Relaxed structures: I4/mcm TiSb2(110) on Fm-3m MgO(100)

3 cells of TiSb2(110) on 10 of MgO(100), with [001] along [011]; the film is strained by +4.5% and +2.3% in the plane and −1.7% along its normal. The learned potential PET-MAD placed the film on the substrate, for up to three pairs of terminations. DFT then relaxed up to 6 Å on each side of the interface, with the rest of the substrate held and the rest of the film rigid, and the same atoms of each slab alone.

The interface (90 Mg, 90 O, 36 Sb and 18 Ti atoms), relaxed in r2SCAN+rVV10:
234
Lattice="-5.9181 0 0 -2.9591 -14.7953 0 0 0 46.08" pbc="T T F"
O -7.4 -13.316 6.886
O -4.441 -13.316 6.886
Mg -5.921 -11.836 6.902
Mg -2.962 -11.836 6.902
O -7.4 -10.357 6.886
O -4.441 -10.357 6.886
Mg -5.921 -8.877 6.902
Mg -2.962 -8.877 6.902
O -4.441 -7.398 6.886
O -1.482 -7.398 6.886
Mg -5.921 -5.918 6.902
Mg -2.962 -5.918 6.902
O -4.441 -4.439 6.886
O -1.482 -4.439 6.886
Mg -5.921 -2.959 6.902
Mg -2.962 -2.959 6.902
O -4.441 -1.48 6.886
O -1.482 -1.48 6.886
Mg -2.962 0 6.902
Mg -0.003 0 6.902
Mg -7.4 -13.316 8.99
Mg -4.441 -13.316 8.99
O -5.921 -11.837 9.009
O -2.962 -11.837 9.009
Mg -7.4 -10.357 8.99
Mg -4.441 -10.357 8.99
O -5.921 -8.878 9.009
O -2.962 -8.878 9.009
Mg -4.441 -7.398 8.99
Mg -1.482 -7.398 8.99
O -5.921 -5.919 9.009
O -2.962 -5.919 9.009
Mg -4.441 -4.439 8.99
Mg -1.482 -4.439 8.99
O -5.921 -2.96 9.009
O -2.962 -2.96 9.009
Mg -4.441 -1.48 8.99
Mg -1.482 -1.48 8.99
O -2.962 -0.001 9.009
O -0.003 -0.001 9.009
O -7.4 -13.316 11.102
O -4.44 -13.316 11.102
Mg -5.92 -11.837 11.085
Mg -2.961 -11.837 11.085
O -7.399 -10.357 11.102
O -4.44 -10.357 11.102
Mg -5.92 -8.878 11.085
Mg -2.961 -8.878 11.085
O -4.44 -7.398 11.102
O -1.481 -7.398 11.102
Mg -5.92 -5.918 11.085
Mg -2.961 -5.918 11.085
O -4.44 -4.439 11.102
O -1.481 -4.439 11.102
Mg -5.92 -2.959 11.085
Mg -2.961 -2.959 11.085
O -4.44 -1.48 11.102
O -1.481 -1.48 11.102
Mg -2.961 0 11.085
Mg -0.002 0 11.085
Mg -7.398 -13.316 13.185
Mg -4.439 -13.316 13.185
O -5.918 -11.836 13.185
O -2.959 -11.836 13.185
Mg -7.398 -10.357 13.185
Mg -4.439 -10.357 13.185
O -5.918 -8.877 13.185
O -2.959 -8.877 13.185
Mg -4.439 -7.398 13.185
Mg -1.48 -7.398 13.185
O -5.918 -5.918 13.185
O -2.959 -5.918 13.185
Mg -4.439 -4.439 13.185
Mg -1.48 -4.439 13.185
O -5.918 -2.959 13.185
O -2.959 -2.959 13.185
Mg -4.439 -1.479 13.185
Mg -1.479 -1.479 13.185
O -2.959 0 13.185
O 0 0 13.185
O -7.398 -13.316 15.277
O -4.439 -13.316 15.277
Mg -5.918 -11.836 15.277
Mg -2.959 -11.836 15.277
O -7.398 -10.357 15.277
O -4.439 -10.357 15.277
Mg -5.918 -8.877 15.277
Mg -2.959 -8.877 15.277
O -4.439 -7.398 15.277
O -1.48 -7.398 15.277
Mg -5.918 -5.918 15.277
Mg -2.959 -5.918 15.277
O -4.439 -4.439 15.277
O -1.48 -4.439 15.277
Mg -5.918 -2.959 15.277
Mg -2.959 -2.959 15.277
O -4.439 -1.479 15.277
O -1.479 -1.479 15.277
Mg -2.959 0 15.277
Mg 0 0 15.277
Mg -7.398 -13.316 17.37
Mg -4.439 -13.316 17.37
O -5.918 -11.836 17.37
O -2.959 -11.836 17.37
Mg -7.398 -10.357 17.37
Mg -4.439 -10.357 17.37
O -5.918 -8.877 17.37
O -2.959 -8.877 17.37
Mg -4.439 -7.398 17.37
Mg -1.48 -7.398 17.37
O -5.918 -5.918 17.37
O -2.959 -5.918 17.37
Mg -4.439 -4.439 17.37
Mg -1.48 -4.439 17.37
O -5.918 -2.959 17.37
O -2.959 -2.959 17.37
Mg -4.439 -1.479 17.37
Mg -1.479 -1.479 17.37
O -2.959 0 17.37
O 0 0 17.37
O -7.396 -13.316 19.468
O -4.438 -13.317 19.468
Mg -5.917 -11.836 19.469
Mg -2.958 -11.836 19.47
O -7.396 -10.357 19.469
O -4.438 -10.357 19.469
Mg -5.917 -8.877 19.471
Mg -2.958 -8.877 19.471
O -7.397 -7.398 19.469
O -4.437 -7.398 19.469
Mg -5.917 -5.919 19.47
Mg -2.958 -5.919 19.47
O -4.437 -4.438 19.468
O -1.478 -4.438 19.468
Mg -5.917 -2.959 19.47
Mg -2.958 -2.959 19.47
O -4.437 -1.48 19.469
O -1.479 -1.48 19.469
Mg -5.917 0 19.47
Mg -2.958 0 19.47
Mg -7.394 -13.316 21.57
Mg -4.437 -13.316 21.571
O -5.916 -11.838 21.563
O -2.957 -11.837 21.564
Mg -7.395 -10.356 21.574
Mg -4.437 -10.355 21.574
O -5.916 -8.877 21.568
O -2.957 -8.878 21.568
Mg -7.396 -7.399 21.574
Mg -4.436 -7.399 21.574
O -5.916 -5.918 21.564
O -2.957 -5.917 21.564
Mg -4.436 -4.439 21.57
Mg -1.478 -4.439 21.571
O -5.916 -2.959 21.565
O -2.957 -2.958 21.569
Mg -4.435 -1.48 21.575
Mg -1.478 -1.48 21.574
O -5.916 0 21.565
O -2.957 -0.001 21.569
O -7.393 -13.315 23.679
O -4.434 -13.314 23.684
Mg -5.915 -11.835 23.654
Mg -2.956 -11.833 23.655
O -7.391 -10.363 23.683
O -4.44 -10.363 23.684
Mg -5.915 -8.878 23.669
Mg -2.956 -8.877 23.669
O -4.432 -7.393 23.683
O -1.481 -7.393 23.685
Mg -5.916 -5.921 23.656
Mg -2.956 -5.92 23.654
O -4.435 -4.44 23.68
O -1.476 -4.44 23.683
Mg -5.916 -2.959 23.653
Mg -2.954 -2.958 23.67
O -4.443 -1.48 23.692
O -1.471 -1.48 23.69
Mg -5.915 -0.001 23.652
Mg -2.954 -0.001 23.671
Sb -6.022 -14.773 26.887
Sb -2.843 -12.768 26.88
Sb -3.006 -9.619 26.864
Sb -5.963 -8.173 26.868
Sb -5.828 -5.034 26.883
Sb -3.041 -3.032 26.885
Sb -6.225 -11.438 28.169
Sb -3.259 -6.381 28.17
Sb -0.445 -1.511 28.252
Ti -7.495 -13.872 29.22
Ti -4.537 -13.763 29.159
Ti -1.577 -4.051 29.164
Ti -4.535 -3.943 29.216
Ti -7.427 -8.88 29.259
Ti -4.465 -8.929 29.257
Sb -3.024 -11.369 29.985
Sb -5.98 -6.444 29.986
Sb -3.085 -1.511 29.966
Sb -5.965 -12.847 31.502
Sb -5.952 -9.925 31.51
Sb -3.003 -7.888 31.512
Sb -2.996 -4.966 31.502
Sb -5.998 -2.984 31.494
Sb -0.074 -0.035 31.494
Sb -3.002 -11.375 32.897
Sb -5.961 -6.443 32.897
Sb -3.002 -1.511 32.897
Ti -7.437 -13.838 33.799
Ti -4.478 -13.838 33.78
Ti -7.437 -8.907 33.78
Ti -4.478 -8.906 33.799
Ti -4.478 -3.975 33.78
Ti -1.519 -3.974 33.799
Sb -5.956 -11.373 34.727
Sb -2.997 -6.441 34.727
Sb -5.956 -1.509 34.727
Sb -3.009 -12.827 36.046
Sb -5.968 -7.895 36.046
Sb -3.009 -2.963 36.046
Sb -2.987 -9.913 36.052
Sb -5.946 -4.981 36.052
Sb -2.987 -0.049 36.052
Sb -5.952 -11.365 37.805
Sb -2.993 -6.434 37.805
Sb -5.952 -1.502 37.805
Ti -7.429 -13.83 38.238
Ti -4.472 -13.83 38.245
Ti -7.431 -8.898 38.245
Ti -4.47 -8.899 38.238
Ti -4.472 -3.966 38.245
Ti -1.511 -3.967 38.238
Sb -2.99 -11.366 39.252
Sb -5.949 -6.434 39.252
Sb -2.99 -1.502 39.252

The strained slab of I4/mcm TiSb2(110) alone (36 Sb and 18 Ti atoms), relaxed in r2SCAN+rVV10:
54
Lattice="-5.9181 0 0 -2.9591 -14.7953 0 0 0 25.6" pbc="T T F"
Sb -5.948 -14.727 6.583
Sb -3.051 -12.968 6.584
Sb -3.103 -9.804 6.579
Sb -5.915 -8.035 6.588
Sb -5.978 -4.896 6.585
Sb -2.981 -3.071 6.59
Sb -5.58 -11.367 7.948
Sb -2.604 -6.425 7.957
Sb -5.563 -1.519 7.956
Ti -7.379 -13.793 8.938
Ti -7.378 -8.956 8.928
Ti -4.391 -4.029 8.94
Ti -1.433 -3.922 8.949
Ti -4.417 -13.886 8.96
Ti -4.418 -8.861 8.97
Sb -2.92 -11.373 9.71
Sb -5.872 -6.44 9.706
Sb -2.913 -1.51 9.707
Sb -5.926 -12.838 11.234
Sb -5.923 -9.909 11.235
Sb -2.947 -7.905 11.235
Sb -2.947 -4.974 11.236
Sb -5.911 -2.977 11.236
Sb -5.903 -0.046 11.236
Sb -2.972 -11.376 12.629
Sb -5.931 -6.444 12.629
Sb -2.972 -1.512 12.629
Ti -7.408 -13.839 13.531
Ti -4.449 -13.839 13.512
Ti -7.408 -8.908 13.512
Ti -4.449 -8.907 13.531
Ti -4.449 -3.976 13.512
Ti -1.49 -3.975 13.531
Sb -5.926 -11.374 14.459
Sb -2.967 -6.442 14.459
Sb -5.926 -1.51 14.459
Sb -2.979 -12.828 15.779
Sb -2.957 -9.914 15.784
Sb -5.938 -7.896 15.779
Sb -5.916 -4.982 15.784
Sb -2.979 -2.964 15.779
Sb -2.957 -0.051 15.784
Sb -5.923 -11.366 17.537
Sb -2.963 -6.435 17.537
Sb -5.923 -1.503 17.537
Ti -7.4 -13.831 17.97
Ti -4.442 -13.831 17.977
Ti -7.401 -8.899 17.977
Ti -4.441 -8.9 17.97
Ti -4.442 -3.967 17.977
Ti -1.482 -3.968 17.97
Sb -2.96 -11.367 18.984
Sb -5.919 -6.435 18.984
Sb -2.96 -1.503 18.984

The interface (90 Mg, 90 O, 36 Sb and 18 Ti atoms), relaxed in r2SCAN+rVV10:
234
Lattice="-5.9181 0 0 -2.9591 -14.7953 0 0 0 46.08" pbc="T T F"
O -7.4 -13.316 6.934
O -4.441 -13.316 6.934
Mg -5.921 -11.836 6.95
Mg -2.962 -11.836 6.95
O -7.4 -10.357 6.934
O -4.441 -10.357 6.934
Mg -5.921 -8.877 6.95
Mg -2.962 -8.877 6.95
O -4.441 -7.398 6.934
O -1.482 -7.398 6.934
Mg -5.921 -5.918 6.95
Mg -2.962 -5.918 6.95
O -4.441 -4.439 6.934
O -1.482 -4.439 6.934
Mg -5.921 -2.959 6.95
Mg -2.962 -2.959 6.95
O -4.441 -1.48 6.934
O -1.482 -1.48 6.934
Mg -2.962 0 6.95
Mg -0.003 0 6.95
Mg -7.4 -13.316 9.038
Mg -4.441 -13.316 9.038
Mg -7.4 -10.357 9.038
Mg -4.441 -10.357 9.038
Mg -4.441 -7.398 9.038
Mg -1.482 -7.398 9.038
Mg -4.441 -4.439 9.038
Mg -1.482 -4.439 9.038
Mg -4.441 -1.48 9.038
Mg -1.482 -1.48 9.038
O -5.921 -11.837 9.057
O -2.962 -11.837 9.057
O -5.921 -8.878 9.057
O -2.962 -8.878 9.057
O -5.921 -5.919 9.057
O -2.962 -5.919 9.057
O -5.921 -2.96 9.057
O -2.962 -2.96 9.057
O -2.962 -0.001 9.057
O -0.003 -0.001 9.057
O -7.4 -13.316 11.15
O -4.44 -13.316 11.15
Mg -5.92 -11.837 11.132
Mg -2.961 -11.837 11.132
O -7.399 -10.357 11.15
O -4.44 -10.357 11.15
Mg -5.92 -8.878 11.132
Mg -2.961 -8.878 11.132
O -4.44 -7.398 11.15
O -1.481 -7.398 11.15
Mg -5.92 -5.918 11.132
Mg -2.961 -5.918 11.132
O -4.44 -4.439 11.15
O -1.481 -4.439 11.15
Mg -5.92 -2.959 11.132
Mg -2.961 -2.959 11.132
O -4.44 -1.48 11.15
O -1.481 -1.48 11.15
Mg -2.961 0 11.132
Mg -0.002 0 11.132
Mg -7.398 -13.316 13.232
Mg -4.439 -13.316 13.232
O -5.918 -11.836 13.232
O -2.959 -11.836 13.232
Mg -7.398 -10.357 13.232
Mg -4.439 -10.357 13.232
O -5.918 -8.877 13.232
O -2.959 -8.877 13.232
Mg -4.439 -7.398 13.232
Mg -1.48 -7.398 13.232
O -5.918 -5.918 13.232
O -2.959 -5.918 13.232
Mg -4.439 -4.439 13.232
Mg -1.48 -4.439 13.232
O -5.918 -2.959 13.232
O -2.959 -2.959 13.232
Mg -4.439 -1.479 13.232
Mg -1.479 -1.479 13.232
O -2.959 0 13.232
O 0 0 13.232
O -7.398 -13.316 15.325
O -4.439 -13.316 15.325
Mg -5.918 -11.836 15.325
Mg -2.959 -11.836 15.325
O -7.398 -10.357 15.325
O -4.439 -10.357 15.325
Mg -5.918 -8.877 15.325
Mg -2.959 -8.877 15.325
O -4.439 -7.398 15.325
O -1.48 -7.398 15.325
Mg -5.918 -5.918 15.325
Mg -2.959 -5.918 15.325
O -4.439 -4.439 15.325
O -1.48 -4.439 15.325
Mg -5.918 -2.959 15.325
Mg -2.959 -2.959 15.325
O -4.439 -1.479 15.325
O -1.479 -1.479 15.325
Mg -2.959 0 15.325
Mg 0 0 15.325
Mg -7.398 -13.316 17.417
Mg -4.439 -13.316 17.417
O -5.918 -11.836 17.417
O -2.959 -11.836 17.417
Mg -7.398 -10.357 17.417
Mg -4.439 -10.357 17.417
O -5.918 -8.877 17.417
O -2.959 -8.877 17.417
Mg -4.439 -7.398 17.417
Mg -1.48 -7.398 17.417
O -5.918 -5.918 17.417
O -2.959 -5.918 17.417
Mg -4.439 -4.439 17.417
Mg -1.48 -4.439 17.417
O -5.918 -2.959 17.417
O -2.959 -2.959 17.417
Mg -4.439 -1.479 17.417
Mg -1.479 -1.479 17.417
O -2.959 0 17.417
O 0 0 17.417
O -7.398 -13.316 19.52
O -4.439 -13.316 19.52
Mg -5.918 -11.835 19.517
Mg -2.959 -11.836 19.518
O -7.398 -10.357 19.519
O -4.439 -10.357 19.519
Mg -5.918 -8.878 19.518
Mg -2.959 -8.879 19.517
O -4.439 -7.4 19.518
O -1.48 -7.4 19.518
Mg -5.918 -5.919 19.517
Mg -2.959 -5.918 19.517
O -4.439 -4.436 19.518
O -1.48 -4.436 19.518
Mg -5.918 -2.958 19.517
Mg -2.959 -2.958 19.518
O -4.439 -1.479 19.519
O -1.48 -1.479 19.519
Mg -2.959 -0.001 19.517
Mg 0 -0.001 19.518
Mg -7.397 -13.316 21.621
Mg -4.44 -13.316 21.621
O -5.919 -11.833 21.621
O -2.96 -11.835 21.62
Mg -7.399 -10.357 21.625
Mg -4.438 -10.357 21.625
O -5.919 -8.882 21.625
O -2.959 -8.883 21.623
Mg -4.438 -7.399 21.62
Mg -1.481 -7.399 21.62
O -5.919 -5.921 21.609
O -2.96 -5.916 21.609
Mg -4.441 -4.437 21.62
Mg -1.478 -4.437 21.62
O -5.919 -2.954 21.623
O -2.959 -2.954 21.625
Mg -4.44 -1.479 21.625
Mg -1.479 -1.479 21.626
O -2.959 -0.003 21.62
O -0.001 -0.001 21.62
O -7.391 -13.316 23.727
O -4.447 -13.316 23.728
Mg -5.919 -11.837 23.715
Mg -2.959 -11.835 23.712
Mg -5.918 -8.879 23.721
Mg -2.96 -8.873 23.724
O -4.431 -7.39 23.727
O -1.489 -7.39 23.728
Mg -5.919 -5.923 23.695
Mg -2.96 -5.914 23.695
O -4.448 -4.447 23.729
O -1.472 -4.447 23.728
Mg -5.919 -2.963 23.725
Mg -2.959 -2.958 23.721
Mg -2.96 0.001 23.714
Mg 0 -0.001 23.711
O -7.402 -10.364 23.766
O -4.436 -10.364 23.765
O -4.443 -1.472 23.763
O -1.476 -1.472 23.764
Sb -2.971 -13.289 26.692
Sb -5.932 -8.302 26.731
Sb -2.969 -3.467 26.735
Sb -5.934 -13.285 27.719
Ti -7.408 -10.81 27.703
Ti -4.474 -10.809 27.722
Ti -4.45 -0.963 27.73
Ti -1.516 -0.965 27.708
Sb -2.975 -8.347 27.812
Ti -4.458 -5.886 27.782
Ti -1.501 -5.886 27.805
Sb -5.933 -3.426 27.825
Sb -2.998 -14.749 29.953
Sb -2.972 -11.814 29.951
Sb -5.957 -9.832 29.962
Sb -5.928 -6.902 29.994
Sb -2.999 -4.87 29.995
Sb -2.969 -1.941 29.966
Sb -3.007 -8.353 31.44
Sb -5.965 -3.42 31.436
Sb -5.97 -13.284 31.456
Ti -7.415 -10.816 32.249
Ti -4.457 -10.817 32.23
Ti -4.456 -5.885 32.249
Ti -1.498 -5.886 32.23
Ti -4.457 -0.954 32.23
Ti -1.497 -0.953 32.249
Sb -2.978 -13.284 33.139
Sb -5.937 -8.352 33.139
Sb -2.978 -3.421 33.139
Sb -5.964 -14.764 34.562
Sb -5.912 -11.808 34.564
Sb -3.005 -9.833 34.562
Sb -2.953 -6.876 34.564
Sb -5.964 -4.901 34.562
Sb -5.912 -1.944 34.564
Sb -2.958 -13.285 36.035
Sb -5.917 -8.354 36.035
Sb -2.958 -3.422 36.035
Ti -7.373 -10.86 36.846
Ti -4.414 -5.928 36.846
Ti -1.455 -0.997 36.846
Ti -4.414 -10.777 36.862
Ti -1.455 -5.845 36.862
Ti -4.414 -0.913 36.862
Sb -5.617 -13.289 37.886
Sb -2.658 -8.357 37.886
Sb -5.617 -3.425 37.886
Sb -2.963 -11.733 39.168
Sb -5.943 -9.895 39.166
Sb -5.922 -6.801 39.168
Sb -2.984 -4.963 39.166
Sb -2.963 -1.87 39.168
Sb -0.025 -0.032 39.166

The strained slab of I4/mcm TiSb2(110) alone (36 Sb and 18 Ti atoms), relaxed in r2SCAN+rVV10:
54
Lattice="-5.9181 0 0 -2.9591 -14.7953 0 0 0 25.6" pbc="T T F"
Sb -2.985 -13.288 6.458
Sb -5.943 -8.356 6.458
Sb -2.983 -3.425 6.458
Sb -5.947 -13.288 7.574
Ti -7.433 -10.823 7.565
Ti -4.475 -10.82 7.585
Sb -2.987 -8.356 7.574
Ti -4.473 -5.891 7.565
Ti -1.515 -5.889 7.585
Sb -5.945 -3.424 7.574
Ti -4.474 -0.957 7.587
Ti -1.514 -0.959 7.563
Sb -3.014 -14.75 9.796
Sb -2.983 -11.823 9.796
Sb -5.973 -9.818 9.796
Sb -5.941 -6.891 9.796
Sb -3.012 -4.887 9.796
Sb -2.981 -1.959 9.796
Sb -5.976 -13.287 11.29
Sb -3.016 -8.355 11.289
Sb -5.974 -3.423 11.29
Ti -7.429 -10.819 12.078
Ti -4.47 -10.82 12.059
Ti -4.47 -5.888 12.078
Ti -1.511 -5.888 12.059
Ti -4.47 -0.957 12.059
Ti -1.511 -0.956 12.078
Sb -2.992 -13.287 12.967
Sb -5.951 -8.355 12.967
Sb -2.992 -3.424 12.967
Sb -5.978 -14.767 14.391
Sb -5.926 -11.811 14.393
Sb -3.019 -9.836 14.391
Sb -2.967 -6.879 14.393
Sb -5.978 -4.904 14.391
Sb -5.926 -1.947 14.393
Sb -2.972 -13.288 15.864
Sb -5.931 -8.357 15.864
Sb -2.972 -3.425 15.864
Ti -7.387 -10.863 16.675
Ti -4.427 -10.78 16.69
Ti -4.428 -5.931 16.675
Ti -1.468 -5.848 16.69
Ti -1.469 -1 16.675
Ti -4.427 -0.916 16.69
Sb -5.631 -13.292 17.714
Sb -2.672 -8.36 17.714
Sb -5.631 -3.429 17.714
Sb -2.977 -11.736 18.997
Sb -5.957 -9.898 18.994
Sb -5.936 -6.804 18.997
Sb -2.998 -4.966 18.994
Sb -2.977 -1.873 18.997
Sb -0.039 -0.035 18.994
